Relaxed surfaces of Zr3O (R-3c)

Miller indices refer to the conventional cell with roughly a = 5.6 Å, c = 15.6 Å. A slab's termination, or an adsorbate's site, needn't be the most stable one. Unless it was free, the lattice is the bulk crystal's, which may come from another functional.

A (11-23) slab with O beyond the crystal's formula (9 O and 24 Zr atoms), relaxed in r2SCAN:
33
Lattice="6.1355 0 0 2.6072 9.4436 0 0 0 24.9352" pbc="T T F"
O 3.046 7.648 7.748
Zr 7.396 8.356 8.534
O 3.56 0.809 8.581
Zr 5.495 1.916 8.699
Zr 6.405 5.066 8.729
Zr 4.245 9.024 8.761
Zr 3.281 5.975 8.949
Zr 2.397 2.644 9.041
O 6.626 3.239 10.021
Zr 3.748 0.654 11.011
Zr 4.659 3.864 11.001
Zr 5.472 6.968 10.983
O 3.527 5.821 11.194
Zr 1.607 4.629 11.403
Zr 2.38 7.786 11.439
Zr 0.703 1.507 11.475
O 6.596 8.342 12.468
Zr 2.842 2.612 13.532
Zr 3.746 5.734 13.46
Zr 4.676 8.899 13.497
O 0.923 1.42 13.741
Zr 5.926 3.377 13.934
Zr 6.836 6.587 13.925
Zr 5.113 0.273 13.953
O 3.959 4.002 14.915
Zr 2.052 4.597 15.894
Zr 1.168 1.266 15.986
Zr 4.18 2.175 16.206
Zr 5.09 5.325 16.236
Zr 2.811 7.661 16.174
O 7.024 6.432 16.355
Zr 5.796 8.329 16.401
O 4.01 9.037 17.188

A (11-23) slab with Zr3 beyond the crystal's formula (9 O and 30 Zr atoms), relaxed in r2SCAN:
39
Lattice="6.1355 0 0 2.6072 9.4436 0 0 0 25.3914" pbc="T T F"
Zr 3.777 0.62 7.579
O 3.532 5.797 7.578
Zr 4.597 3.781 7.672
Zr 5.469 6.937 7.655
Zr 0.623 1.498 7.968
Zr 1.523 4.723 8.049
Zr 2.385 7.71 8.001
O 6.587 8.318 8.968
Zr 2.888 2.573 10.025
Zr 3.775 5.667 9.978
Zr 4.62 8.912 9.962
O 0.906 1.446 10.193
Zr 5.087 0.276 10.359
Zr 5.922 3.388 10.455
Zr 6.83 6.651 10.453
O 3.982 3.964 11.481
Zr 1.148 1.329 12.441
Zr 2.032 4.557 12.458
Zr 2.87 7.674 12.529
O 7.057 6.521 12.696
Zr 5.107 5.369 12.862
Zr 5.946 8.486 12.934
Zr 4.222 2.27 12.95
O 3.996 9.078 13.91
Zr 5.583 0.211 14.936
Zr 7.283 6.392 14.939
Zr 6.419 3.323 15.033
O 4.464 2.153 15.198
Zr 2.482 1.026 15.366
Zr 3.357 4.13 15.429
Zr 4.202 7.375 15.413
O 1.391 4.725 16.423
Zr 6.455 8.32 17.342
Zr 4.748 2.101 17.423
Zr 5.592 5.333 17.39
Zr 2.509 6.105 17.736
Zr 3.381 9.262 17.72
Zr 1.594 2.979 17.812
O 4.446 7.245 17.813

A (11-23) slab with Zr6 beyond the crystal's formula (18 O and 60 Zr atoms), relaxed in r2SCAN:
78
Lattice="10.0811 0 0 4.2946 11.4948 0 0 0 27.419" pbc="T T F"
O 10.462 5.932 7.789
Zr 11.764 7.363 8.538
O 1.655 2.095 8.592
O 3.843 7.907 8.619
Zr 6.4 11.424 8.649
Zr 9.467 1.756 8.669
Zr 6.834 3.651 8.669
Zr 4.223 5.637 8.706
Zr 9.008 9.442 8.736
Zr 11.296 4.296 8.797
Zr 6.455 0.638 9.016
Zr 8.799 6.327 8.96
Zr 5.958 8.36 8.995
Zr 3.862 2.505 9.074
Zr 13.521 10.175 9.118
O 7.225 9.89 10.014
Zr 4.147 0.018 11.037
Zr 1.393 1.929 10.985
Zr 8.967 3.926 11.005
Zr 6.275 5.748 10.989
Zr 3.639 7.73 11.023
Zr 11.049 9.668 11.025
O 8.519 6.137 11.199
O 6.366 0.403 11.251
Zr 5.966 2.656 11.438
Zr 3.248 4.588 11.419
Zr 8.08 8.348 11.42
Zr 8.553 0.812 11.476
Zr 10.752 6.556 11.464
Zr 5.552 10.292 11.46
O 9.811 2.401 12.488
O 11.967 8.142 12.46
Zr 13.184 9.761 13.438
Zr 6.17 0.22 13.495
Zr 3.567 2.148 13.538
Zr 11.051 3.984 13.5
Zr 8.309 5.937 13.467
Zr 5.734 7.91 13.557
O 3.174 4.381 13.71
O 5.321 10.128 13.71
Zr 0.613 0.852 13.862
Zr 5.377 4.778 13.919
Zr 2.78 6.614 13.881
Zr 10.258 8.541 13.924
Zr 8.119 2.824 13.952
Zr 7.539 10.495 13.981
O 6.617 6.361 14.931
O 4.461 0.62 14.959
Zr 7.875 7.95 15.944
Zr 8.349 0.414 15.999
Zr 5.676 2.205 15.955
Zr 3.099 4.174 16
Zr 10.462 6.106 15.981
Zr 5.09 9.964 15.959
O 7.909 2.624 16.22
O 10.062 8.359 16.168
Zr 2.708 1.031 16.396
Zr 10.153 3.013 16.43
Zr 7.461 4.835 16.414
Zr 4.954 6.832 16.434
Zr 12.281 8.744 16.382
Zr 9.674 10.589 16.394
O 13.498 10.367 17.405
Zr 2.485 6.257 18.345
Zr 7.201 10.082 18.301
Zr 0.389 0.401 18.424
Zr 9.973 8.124 18.403
Zr 7.629 2.435 18.459
Zr 5.132 4.466 18.622
Zr 2.124 3.125 18.713
Zr 9.595 5.111 18.75
Zr 6.961 7.005 18.75
Zr 11.715 10.814 18.683
O 2.504 0.855 18.8
O 4.692 6.666 18.827
Zr 4.242 8.833 18.77
Zr 4.664 1.399 18.881
O 5.966 2.83 19.63

A (11-23) slab with ZrO3 beyond the crystal's formula (22 O and 58 Zr atoms), relaxed in r2SCAN:
80
Lattice="9.7968 0 0 -3.2656 11.8284 0 0 0 27.419" pbc="T T F"
O 6.565 4.966 7.752
O 4.713 11.062 7.779
Zr 6.706 6.904 8.52
O 0.093 2.701 8.647
O -1.603 8.598 8.596
Zr 1.639 1.136 8.741
Zr 8.355 1.073 8.671
Zr 0.017 7.042 8.726
Zr 3.348 6.997 8.73
Zr 6.489 10.204 8.715
Zr 8.222 4.259 8.817
Zr 4.999 4.338 8.969
Zr 3.372 10.159 9.008
Zr 1.585 4.317 9.075
Zr -0.144 10.17 9.055
O 3.207 0.328 9.965
O 1.622 6.334 10.026
Zr 3.369 2.393 10.939
Zr 6.608 2.484 11.005
Zr -1.7 8.39 11.002
Zr 1.665 8.413 10.997
Zr 4.893 8.39 11.046
Zr 0.034 2.486 11.072
O 4.908 4.031 11.178
O 3.296 9.979 11.234
Zr 1.657 11.578 11.244
Zr 3.248 5.593 11.42
Zr 0.009 5.665 11.474
Zr 6.476 5.687 11.453
Zr -1.65 11.533 11.466
Zr 4.899 11.579 11.467
O 8.176 1.766 12.488
O 6.521 7.692 12.494
Zr 4.873 3.803 13.443
Zr 8.202 3.798 13.488
Zr 1.635 3.861 13.543
Zr 3.226 9.742 13.483
Zr 6.56 9.699 13.542
Zr 0.006 9.765 13.514
O 0 5.409 13.71
O -1.633 11.324 13.71
Zr -0.006 1.054 13.905
Zr 3.237 1.12 13.877
Zr 6.571 1.077 13.936
Zr -1.635 6.958 13.876
Zr 1.595 7.021 13.931
Zr 4.924 7.016 13.976
O 3.276 3.127 14.925
O 1.621 9.053 14.931
Zr -0.009 5.154 15.945
Zr 3.321 5.132 15.966
Zr 6.549 5.226 15.999
Zr -1.615 11.114 15.953
Zr 1.633 11.068 15.952
O 6.501 0.84 16.185
O 4.889 6.788 16.241
Zr 4.875 11.07 16.175
Zr -0.034 8.333 16.347
Zr 1.7 2.429 16.417
Zr 4.904 2.429 16.373
Zr 8.132 2.406 16.422
Zr 3.189 8.335 16.414
Zr 6.428 8.426 16.48
O 8.174 4.485 17.393
O 6.59 10.491 17.454
Zr -1.585 6.502 18.344
Zr 0.144 0.649 18.364
Zr 6.425 0.66 18.411
Zr 4.798 6.481 18.45
Zr 1.575 6.56 18.602
Zr 3.308 0.615 18.705
Zr -0.017 3.777 18.693
Zr 6.449 3.822 18.689
Zr -1.639 9.683 18.678
Zr 1.442 9.746 18.748
O 1.603 2.221 18.823
O -0.093 8.118 18.772
Zr 3.091 3.915 18.899
O 1.818 11.585 19.64
O 3.232 5.853 19.667

A (11-23) slab with Zr12 beyond the crystal's formula (16 O and 60 Zr atoms), relaxed in r2SCAN:
76
Lattice="9.7968 0 0 -3.2656 11.8284 0 0 0 25.3914" pbc="T T F"
Zr 0 2.433 7.597
O 4.904 4.05 7.594
Zr -1.6 8.335 7.615
Zr 4.891 8.379 7.634
O 3.278 9.982 7.597
Zr 3.258 2.486 7.67
Zr 6.54 2.52 7.651
Zr 1.642 8.405 7.662
Zr -0.044 5.7 7.972
Zr 3.368 5.683 8.043
Zr 6.506 5.651 8.024
Zr -1.633 11.63 7.967
Zr 4.783 11.596 7.978
Zr 1.678 11.628 8.067
O 8.15 1.777 8.974
Zr 1.627 3.822 10.028
Zr 4.846 3.757 9.982
Zr 8.203 3.814 9.99
Zr -0.012 9.741 10.026
Zr 3.222 9.713 9.981
Zr 6.531 9.731 9.958
O 0.004 5.418 10.198
O -1.626 11.331 10.186
Zr -0.013 1.065 10.361
Zr 6.6 1.099 10.448
Zr -1.632 7.026 10.403
Zr 1.569 7.031 10.444
Zr 4.918 7.01 10.426
Zr 3.199 1.111 10.463
O 3.251 3.134 11.483
O 1.625 9.049 11.473
Zr -0.046 5.157 12.449
Zr -1.683 11.063 12.434
Zr 3.317 5.165 12.47
Zr 6.522 5.182 12.537
Zr 1.671 11.082 12.455
Zr 4.894 11.106 12.533
O 6.531 0.848 12.696
O 4.898 6.762 12.696
Zr 4.903 2.417 12.859
Zr 8.126 2.441 12.936
Zr 3.275 8.342 12.855
Zr 0.046 8.367 12.943
Zr 6.48 8.358 12.921
Zr 1.683 2.46 12.957
O 8.172 4.475 13.918
O 6.545 10.39 13.909
Zr 0.066 0.585 14.928
Zr 6.462 0.596 14.943
Zr -1.569 6.493 14.947
Zr 3.279 0.631 15.03
Zr 1.632 6.498 14.989
Zr 4.878 6.514 14.966
O 1.626 2.193 15.206
O -0.004 8.105 15.193
Zr 0.012 3.783 15.365
Zr 3.265 3.792 15.433
Zr 6.575 3.81 15.41
Zr -1.627 9.701 15.363
Zr 1.594 9.709 15.401
Zr 4.951 9.767 15.41
O 1.647 11.747 16.418
Zr 8.118 1.896 17.324
Zr 6.429 7.841 17.348
Zr 1.633 1.894 17.425
Zr 5.014 1.928 17.414
Zr 0.044 7.823 17.419
Zr 3.291 7.873 17.368
Zr 8.154 5.119 17.73
Zr 3.257 11.003 17.741
Zr 6.538 11.037 17.721
O 6.519 3.542 17.795
Zr 4.906 5.145 17.757
Zr 1.6 5.189 17.777
O 4.893 9.473 17.797
Zr 0 11.091 17.794

A (11-23) slab with Zr12 beyond the crystal's formula (16 O and 60 Zr atoms), relaxed in r2SCAN:
76
Lattice="9.7968 0 0 -3.2656 11.8284 0 0 0 25.3914" pbc="T T F"
Zr -0.019 2.457 7.589
Zr 6.535 2.505 7.646
O 4.909 4.045 7.578
Zr 4.881 8.336 7.591
Zr -1.705 8.363 7.581
Zr 3.258 2.48 7.669
Zr 1.564 8.364 7.658
Zr -0.006 5.729 7.981
Zr 3.332 5.68 8.041
Zr 6.437 5.66 8.008
Zr -1.661 11.624 7.989
Zr 4.896 11.606 7.993
Zr 1.637 11.676 8.076
O 8.146 1.795 8.978
O 6.497 7.696 8.979
Zr 3.214 9.704 9.942
Zr 1.626 3.819 10.022
Zr 4.841 3.771 9.982
Zr 8.198 3.835 9.972
Zr -0.019 9.719 10.02
Zr 6.549 9.744 9.965
O 0.009 5.429 10.203
O -1.636 11.333 10.209
Zr -0.015 1.079 10.377
Zr 6.6 1.109 10.446
Zr -1.645 7 10.366
Zr 3.204 1.096 10.467
Zr 1.591 7.023 10.461
Zr 4.966 6.998 10.452
O 3.253 3.128 11.481
O 1.615 9.045 11.469
Zr -0.049 5.158 12.445
Zr -1.676 11.066 12.447
Zr 1.677 11.08 12.439
Zr 3.304 5.166 12.462
Zr 6.523 5.185 12.544
Zr 4.898 11.112 12.531
O 6.531 0.848 12.696
O 4.898 6.762 12.696
Zr 3.274 8.339 12.847
Zr 4.899 2.412 12.861
Zr 1.676 2.458 12.945
Zr 0.049 8.366 12.946
Zr 6.493 8.358 12.929
Zr 8.12 2.444 12.952
O 8.181 4.479 13.922
O 6.543 10.396 13.91
Zr 0.062 0.599 14.925
Zr 6.462 0.587 14.945
Zr -1.591 6.501 14.931
Zr 4.831 6.526 14.939
Zr 3.28 0.617 15.015
Zr 1.645 6.524 15.026
O 1.636 2.19 15.183
O -0.009 8.094 15.188
Zr 0.019 3.804 15.371
Zr 3.248 3.78 15.426
Zr 6.583 3.82 15.449
Zr -1.626 9.705 15.369
Zr 1.598 9.689 15.419
Zr 4.955 9.753 15.409
O 3.3 5.828 16.413
O 1.651 11.728 16.413
Zr 8.16 1.848 17.316
Zr 1.661 1.9 17.403
Zr 4.901 1.917 17.399
Zr 0.006 7.795 17.411
Zr 6.465 7.844 17.35
Zr 3.36 7.863 17.383
Zr 8.232 5.159 17.733
Zr 3.262 11.019 17.745
Zr 6.539 11.043 17.723
Zr 1.705 5.161 17.81
Zr 4.916 5.188 17.8
O 4.888 9.479 17.814
Zr 0.019 11.067 17.802

A (11-23) slab with Zr9 beyond the crystal's formula (7 O and 30 Zr atoms), relaxed in r2SCAN:
37
Lattice="6.1355 0 0 2.6072 9.4436 0 0 0 25.3914" pbc="T T F"
Zr 3.823 0.709 7.633
O 3.525 5.821 7.614
Zr 5.468 6.979 7.63
Zr 4.615 3.836 7.669
Zr 0.636 1.496 7.971
Zr 2.394 7.762 8.005
Zr 1.541 4.744 8.051
Zr 2.872 2.597 10.032
Zr 3.787 5.696 9.988
Zr 4.653 8.896 9.982
O 0.923 1.447 10.192
Zr 5.085 0.29 10.401
Zr 6.823 6.597 10.418
Zr 5.906 3.378 10.453
O 3.978 3.978 11.478
Zr 1.162 1.321 12.44
Zr 2.041 4.574 12.475
Zr 2.872 7.664 12.54
O 7.057 6.521 12.696
Zr 5.105 5.379 12.851
Zr 5.937 8.469 12.917
Zr 4.208 2.278 12.952
O 4 9.064 13.914
Zr 5.599 0.221 14.939
Zr 6.421 3.309 14.991
Zr 7.29 6.445 14.973
O 4.447 2.152 15.199
Zr 2.499 1.002 15.359
Zr 3.325 4.146 15.41
Zr 4.191 7.346 15.403
Zr 6.437 8.298 17.341
Zr 4.735 2.103 17.421
Zr 5.583 5.281 17.387
Zr 3.363 9.207 17.722
Zr 1.548 2.89 17.758
Zr 2.51 6.064 17.761
O 4.453 7.222 17.778

A (11-23) slab with Zr18 beyond the crystal's formula (14 O and 60 Zr atoms), relaxed in r2SCAN:
74
Lattice="9.7968 0 0 -3.2656 11.8284 0 0 0 25.3914" pbc="T T F"
Zr 0.005 2.459 7.604
Zr 6.564 2.545 7.643
O 4.908 4.047 7.597
Zr -1.626 8.342 7.633
Zr 4.912 8.324 7.629
Zr 1.609 8.362 7.649
Zr 3.275 2.48 7.667
Zr 6.497 5.646 8.017
Zr -0.021 5.706 7.987
Zr -1.63 11.632 7.989
Zr 4.879 11.643 7.954
Zr 3.355 5.652 8.056
Zr 1.629 11.697 8.093
O 8.157 1.801 8.985
Zr 3.243 9.702 9.937
Zr 4.851 3.739 9.988
Zr 1.633 3.826 10.031
Zr 8.204 3.819 10.004
Zr -0.011 9.738 10.019
Zr 6.516 9.744 9.957
O 0.001 5.421 10.21
O -1.63 11.329 10.202
Zr -0.015 1.065 10.378
Zr 6.608 1.1 10.438
Zr -1.634 7.03 10.417
Zr 1.574 7.031 10.442
Zr 4.928 6.987 10.421
Zr 3.197 1.098 10.474
O 3.255 3.128 11.485
O 1.625 9.048 11.46
Zr -1.682 11.055 12.436
Zr 1.681 11.078 12.437
Zr -0.049 5.157 12.456
Zr 3.32 5.165 12.475
Zr 4.896 11.115 12.536
Zr 6.517 5.18 12.563
O 6.531 0.848 12.696
O 4.898 6.762 12.696
Zr 3.28 8.344 12.829
Zr 4.901 2.409 12.855
Zr 0.049 8.367 12.936
Zr 6.477 8.359 12.917
Zr 8.116 2.446 12.954
Zr 1.682 2.469 12.956
O 8.172 4.475 13.931
O 6.542 10.396 13.906
Zr 0.069 0.597 14.917
Zr -1.574 6.493 14.95
Zr 3.28 0.631 15.013
Zr 6.454 0.595 14.954
Zr 1.634 6.494 14.974
Zr 4.869 6.537 14.97
O 1.63 2.194 15.189
O -0.001 8.103 15.181
Zr 0.011 3.786 15.372
Zr 3.281 3.78 15.435
Zr -1.633 9.698 15.361
Zr 1.593 9.705 15.387
Zr 4.946 9.785 15.404
Zr 6.554 3.822 15.454
O 1.64 11.723 16.406
Zr 8.168 1.827 17.298
Zr 6.441 7.871 17.336
Zr 1.63 1.892 17.402
Zr 4.918 1.88 17.437
Zr 0.021 7.818 17.404
Zr 3.3 7.878 17.375
Zr 8.187 5.162 17.743
Zr 3.233 10.979 17.749
Zr 6.522 11.044 17.724
Zr 1.626 5.182 17.758
Zr 4.884 5.2 17.762
O 4.888 9.477 17.795
Zr -0.005 11.065 17.787

A (11-23) slab with O4 beyond the crystal's formula (20 O and 48 Zr atoms), relaxed in r2SCAN:
68
Lattice="6.1355 0 0 -0.9211 18.8871 0 0 0 27.419" pbc="T T F"
O 4.751 0.334 8.553
O 2.897 2.635 8.992
O -0.464 11.872 8.999
Zr -0.805 18.6 9.613
Zr 3.888 12.593 9.76
O 2.661 14.498 9.776
Zr 3.416 0.856 9.927
Zr 1.122 3.293 9.86
O -0.034 5.185 9.895
Zr 4.623 15.537 9.908
Zr 4.095 4.026 10.011
Zr 0.745 13.258 9.986
Zr 1.916 6.282 10.058
Zr 2.85 9.41 10.074
Zr 1.512 16.333 10.195
Zr -0.252 10.237 10.26
Zr 4.948 7.018 10.385
O -0.376 16.994 11.156
O 3.056 7.595 11.378
Zr 3.742 17.651 12.089
Zr 5.504 1.89 12.16
Zr 2.841 14.408 12.219
O 3.529 0.764 12.281
Zr 0.141 5.016 12.329
Zr 1.921 11.296 12.28
Zr 1.1 8.192 12.38
Zr 0.705 18.467 12.449
O -0.018 10.157 12.51
Zr 2.425 2.761 12.657
Zr 4.981 12.121 12.68
Zr -0.19 15.291 12.651
Zr 4.193 8.969 12.763
Zr 3.293 5.913 12.87
O 0.461 3.261 13.71
O 3.068 12.704 13.71
Zr 3.764 0.609 14.549
Zr 1.155 13.288 14.739
Zr 1.942 16.44 14.656
Zr 4.632 3.76 14.762
Zr 0.19 10.117 14.768
O 0.018 15.251 14.909
Zr 5.43 6.942 14.97
Zr 5.036 17.216 15.039
Zr 0.78 1.505 15.09
O 3.528 5.757 15.138
Zr 4.215 14.113 15.139
Zr 3.295 11 15.2
Zr 1.553 4.631 15.259
Zr 2.393 7.758 15.33
O 3.08 17.813 16.041
O 0.376 8.414 16.264
Zr 1.187 18.391 17.034
Zr 4.623 9.076 17.224
Zr 0.252 15.172 17.159
Zr 3.286 15.999 17.345
Zr 5.14 0.24 17.361
Zr 2.962 2.496 17.408
Zr 5.391 12.15 17.433
O 0.955 1.336 17.524
Zr 3.64 5.666 17.492
Zr 1.512 9.871 17.511
Zr 5.935 3.228 17.559
O 3.474 10.91 17.643
Zr 2.248 12.815 17.659
Zr 0.805 6.808 17.806
O 4.16 3.887 18.427
O 0.464 13.537 18.42
O 2.306 6.187 18.866

A (11-23) slab with Zr2O6 beyond the crystal's formula (22 O and 50 Zr atoms), relaxed in r2SCAN:
72
Lattice="9.7968 0 0 -3.2656 11.8284 0 0 0 27.419" pbc="T T F"
Zr -0.044 7.647 7.864
O -0.159 5.733 8.371
O 0.247 9.448 8.718
O -1.799 10.813 8.97
O 1.575 3.688 9.08
Zr 1.66 5.772 9.641
Zr -0.001 11.567 9.738
O 4.924 1.328 9.826
Zr 8.115 5.726 9.773
O 3.35 7.246 9.918
Zr 6.436 11.58 9.896
Zr 3.265 2.975 10.009
Zr 4.874 5.676 9.965
Zr 3.219 11.595 10.016
Zr 1.688 8.853 10.118
Zr -1.615 8.963 10.114
Zr 0.049 2.94 10.211
Zr 6.431 2.946 10.279
Zr 4.79 8.878 10.366
O 6.495 4.957 11.226
O 4.831 10.908 11.324
Zr 4.827 1.127 12.233
Zr 1.629 1.164 12.223
Zr 0.011 7.044 12.217
Zr 6.581 7.035 12.209
Zr 8.166 1.144 12.275
Zr 3.23 7.013 12.266
O -0.012 2.735 12.444
O -1.601 8.636 12.356
Zr 8.154 4.301 12.596
Zr 6.531 10.195 12.639
Zr -0.008 10.252 12.637
Zr 1.609 4.311 12.673
Zr 4.932 4.264 12.736
Zr 3.294 10.188 12.801
O 3.266 0.43 13.716
O 1.632 6.332 13.703
Zr -1.661 8.402 14.618
Zr -0.034 2.498 14.683
Zr 3.29 2.45 14.746
Zr 6.542 2.461 14.823
Zr 1.641 8.338 14.782
Zr 4.898 8.395 14.78
O 4.91 4.026 14.975
Zr 6.529 5.618 15.144
O 3.234 9.954 15.063
Zr 0.071 5.634 15.186
Zr 3.27 5.598 15.196
Zr 1.622 11.546 15.202
Zr -1.597 11.577 15.153
Zr 4.849 11.556 15.21
O 6.598 7.682 16.095
O 8.2 1.804 16.193
Zr 8.265 3.816 17.14
Zr 6.64 9.712 17.053
Zr 4.849 3.822 17.208
Zr 3.248 9.628 17.305
Zr -0.056 9.737 17.301
Zr 1.634 3.786 17.41
Zr -1.586 6.995 17.403
Zr 0.024 1.086 17.454
Zr 4.994 7.01 17.523
O -1.717 11.344 17.501
Zr 6.58 1.036 17.646
O -0.026 5.434 17.593
Zr 1.633 7.024 17.681
Zr 3.238 0.99 17.778
O 3.323 3.074 18.339
O 3.432 7.778 18.449
O 1.386 9.142 18.701
O 5.058 1.029 19.048
Zr 1.677 10.943 19.555

A (11-23) slab with Zr24 beyond the crystal's formula (12 O and 60 Zr atoms), relaxed in r2SCAN:
72
Lattice="9.7968 0 0 -3.2656 11.8284 0 0 0 25.3914" pbc="T T F"
Zr -0.037 2.47 7.601
Zr 6.568 2.489 7.594
Zr -1.632 8.344 7.628
Zr 4.903 8.343 7.616
Zr 1.602 8.366 7.649
Zr 3.214 2.453 7.667
Zr -0.027 5.701 8
Zr 6.555 5.696 8.031
Zr -1.627 11.645 7.993
Zr 4.879 11.642 7.96
Zr 3.292 5.716 8.061
Zr 1.636 11.69 8.077
O 8.15 1.805 8.995
Zr 3.241 9.695 9.939
Zr 4.861 3.74 9.961
Zr 1.632 3.819 10.036
Zr 8.2 3.818 10.01
Zr -0.01 9.732 10.02
Zr 6.513 9.74 9.964
O 0 5.417 10.222
O -1.625 11.327 10.202
Zr -0.015 1.064 10.379
Zr 6.611 1.086 10.439
Zr -1.636 7.019 10.419
Zr 1.577 7.019 10.446
Zr 4.925 6.988 10.416
Zr 3.209 1.097 10.477
O 3.25 3.127 11.48
O 1.626 9.045 11.46
Zr -1.686 11.055 12.436
Zr 1.679 11.075 12.443
Zr -0.047 5.154 12.46
Zr 3.322 5.164 12.469
Zr 6.52 5.185 12.564
Zr 4.889 11.112 12.552
O 6.531 0.848 12.696
O 4.898 6.762 12.696
Zr 4.908 2.412 12.839
Zr 3.277 8.339 12.828
Zr 8.118 2.449 12.949
Zr 0.047 8.37 12.932
Zr 6.475 8.36 12.923
Zr 1.686 2.469 12.956
O 8.171 4.479 13.931
O 6.547 10.397 13.912
Zr 0.057 0.598 14.914
Zr -1.577 6.505 14.945
Zr 3.28 0.631 15.012
Zr 6.452 0.609 14.952
Zr 1.636 6.505 14.972
Zr 4.872 6.535 14.975
O 1.625 2.197 15.189
O 0 8.107 15.169
Zr 0.01 3.791 15.371
Zr 3.284 3.784 15.427
Zr -1.632 9.705 15.355
Zr 1.597 9.706 15.381
Zr 4.935 9.784 15.431
Zr 6.556 3.829 15.453
O 1.647 11.719 16.396
Zr 8.16 1.834 17.314
Zr 6.505 7.808 17.331
Zr 1.627 1.879 17.398
Zr 4.918 1.882 17.431
Zr 0.027 7.822 17.391
Zr 3.242 7.828 17.361
Zr 8.195 5.158 17.742
Zr 6.582 11.07 17.725
Zr 1.632 5.18 17.764
Zr 4.894 5.18 17.775
Zr 3.229 11.035 17.797
Zr 0.037 11.054 17.79

A (11-23) slab with N added as an adsorbate (1 N, 12 O and 36 Zr atoms), relaxed in RPBE with the first 31 atoms held:
49
Lattice="9.8683 0 0 -3.2894 11.9397 0 0 0 22.5104" pbc="T T F"
O 6.61 5.075 6.548
O 0.142 2.707 7.267
Zr 6.792 7.016 7.282
O -1.567 8.716 7.303
Zr 5.068 1.056 7.439
Zr 8.389 1.087 7.434
Zr 1.745 1.164 7.435
Zr 0.048 7.135 7.436
Zr 8.284 4.237 7.534
Zr 3.371 7.047 7.506
Zr 5.028 4.373 7.733
Zr 1.572 4.353 7.784
Zr -0.058 10.324 7.805
Zr 3.275 10.319 7.765
Zr 6.659 10.324 7.807
O 3.331 0.39 8.782
O 1.628 6.351 8.767
Zr 6.671 2.55 9.734
Zr 3.393 2.42 9.771
Zr 0.082 2.49 9.816
Zr -1.671 8.444 9.783
Zr 1.687 8.415 9.774
Zr 4.922 8.466 9.781
O 4.934 4.078 10.005
O 3.289 10.048 10.005
Zr -0.082 5.666 10.194
Zr 6.475 5.736 10.239
Zr 1.657 11.63 10.229
Zr -1.618 11.652 10.228
Zr 4.892 11.681 10.236
Zr 3.198 5.606 10.277
O 6.547 7.763 11.231
O 8.24 1.802 11.268
Zr 8.319 3.802 12.237
Zr 6.667 9.769 12.199
Zr 3.193 9.853 12.243
Zr 4.854 3.775 12.281
Zr 0.02 9.862 12.275
Zr 1.601 3.883 12.435
Zr 6.498 1.05 12.517
Zr -0.017 1.019 12.565
Zr -1.724 6.984 12.569
Zr 1.508 7.062 12.554
Zr 4.836 7.09 12.586
Zr 3.278 1.023 12.735
O -0.108 5.444 12.733
O -1.686 11.404 12.733
N 1.608 11.427 12.673
O 3.261 3.026 13.412

A (11-23) slab with N added as an adsorbate (1 N, 12 O and 36 Zr atoms), relaxed in RPBE with the first 31 atoms held:
49
Lattice="9.8683 0 0 -3.2894 11.9397 0 0 0 22.5104" pbc="T T F"
O 6.61 5.075 6.548
O 0.142 2.707 7.267
Zr 6.792 7.016 7.282
O -1.567 8.716 7.303
Zr 5.068 1.056 7.439
Zr 8.389 1.087 7.434
Zr 1.745 1.164 7.435
Zr 0.048 7.135 7.436
Zr 8.284 4.237 7.534
Zr 3.371 7.047 7.506
Zr 5.028 4.373 7.733
Zr 1.572 4.353 7.784
Zr -0.058 10.324 7.805
Zr 3.275 10.319 7.765
Zr 6.659 10.324 7.807
O 3.331 0.39 8.782
O 1.628 6.351 8.767
Zr 6.671 2.55 9.734
Zr 3.393 2.42 9.771
Zr 0.082 2.49 9.816
Zr -1.671 8.444 9.783
Zr 1.687 8.415 9.774
Zr 4.922 8.466 9.781
O 4.934 4.078 10.005
O 3.289 10.048 10.005
Zr -0.082 5.666 10.194
Zr 6.475 5.736 10.239
Zr 1.657 11.63 10.229
Zr -1.618 11.652 10.228
Zr 4.892 11.681 10.236
Zr 3.198 5.606 10.277
O 6.539 7.761 11.223
O 8.276 1.755 11.264
Zr 8.279 3.811 12.156
Zr -0.076 9.747 12.184
Zr 3.305 9.771 12.237
Zr 6.614 9.779 12.186
Zr 5.003 3.73 12.264
Zr 1.462 3.823 12.378
Zr 0.039 1.073 12.631
Zr -1.731 6.992 12.566
Zr 1.533 7.049 12.579
Zr 4.816 7.105 12.599
O -1.714 11.306 12.643
Zr 6.586 1.138 12.681
O -0.097 5.459 12.714
Zr 3.279 1.05 12.781
N 4.938 2.033 13.482
O 1.656 2.099 13.548

A (11-23) slab with F added as an adsorbate (1 F, 16 O and 48 Zr atoms), relaxed in r2SCAN with the first 33 atoms held:
65
Lattice="9.7968 0 0 -3.2656 11.8284 0 0 0 24.9352" pbc="T T F"
O 6.561 5.051 6.507
Zr 6.693 6.975 7.245
O 0.078 2.687 7.319
Zr 1.688 1.146 7.412
Zr 4.946 1.076 7.387
Zr 8.236 1.088 7.403
O -1.593 8.647 7.351
Zr 8.198 4.247 7.535
Zr 3.301 7.019 7.463
Zr 0.007 7.052 7.459
Zr 5 4.367 7.704
Zr 3.282 10.262 7.744
Zr 1.546 4.307 7.797
Zr -0.085 10.243 7.769
Zr 6.591 10.274 7.864
O 3.276 0.425 8.743
O 1.601 6.311 8.772
Zr -0.025 2.41 9.726
Zr 3.345 2.47 9.735
Zr 6.563 2.498 9.731
Zr 1.666 8.383 9.737
Zr -1.64 8.378 9.756
Zr 4.872 8.387 9.773
O 4.914 4.076 9.94
O 3.276 9.983 9.967
Zr 1.635 11.541 10.127
Zr 0.004 5.624 10.229
Zr 3.247 5.617 10.158
Zr 6.494 5.702 10.187
Zr -1.547 11.588 10.224
Zr 4.839 11.579 10.241
O 8.168 1.781 11.237
O 6.527 7.686 11.198
Zr 4.892 3.842 12.202
Zr 3.173 9.704 12.208
Zr 6.594 9.712 12.215
Zr 1.65 3.845 12.276
Zr 8.205 3.768 12.251
Zr -0.004 9.751 12.305
O -0.015 5.387 12.493
O -1.64 11.32 12.467
Zr 0.036 1.078 12.653
Zr 3.238 1.086 12.693
Zr 6.547 1.096 12.674
Zr -1.662 6.972 12.727
Zr 1.561 6.983 12.689
Zr 4.92 7.051 12.697
O 3.299 3.145 13.667
O 1.621 9.025 13.687
Zr 4.818 11.012 14.537
Zr 3.351 5.157 14.626
Zr 1.721 11.055 14.644
Zr -0.097 5.107 14.731
Zr -1.641 11.066 14.66
Zr 6.499 5.197 14.891
Zr 1.59 2.435 14.972
Zr 4.904 2.408 14.969
Zr 3.219 8.326 15.024
Zr -0.005 8.371 15.035
O 6.508 0.81 15.072
O 4.821 6.788 15.09
Zr 6.455 8.303 15.075
Zr 8.021 2.484 15.201
O 8.14 4.413 15.93
F -1.687 9.206 16.147
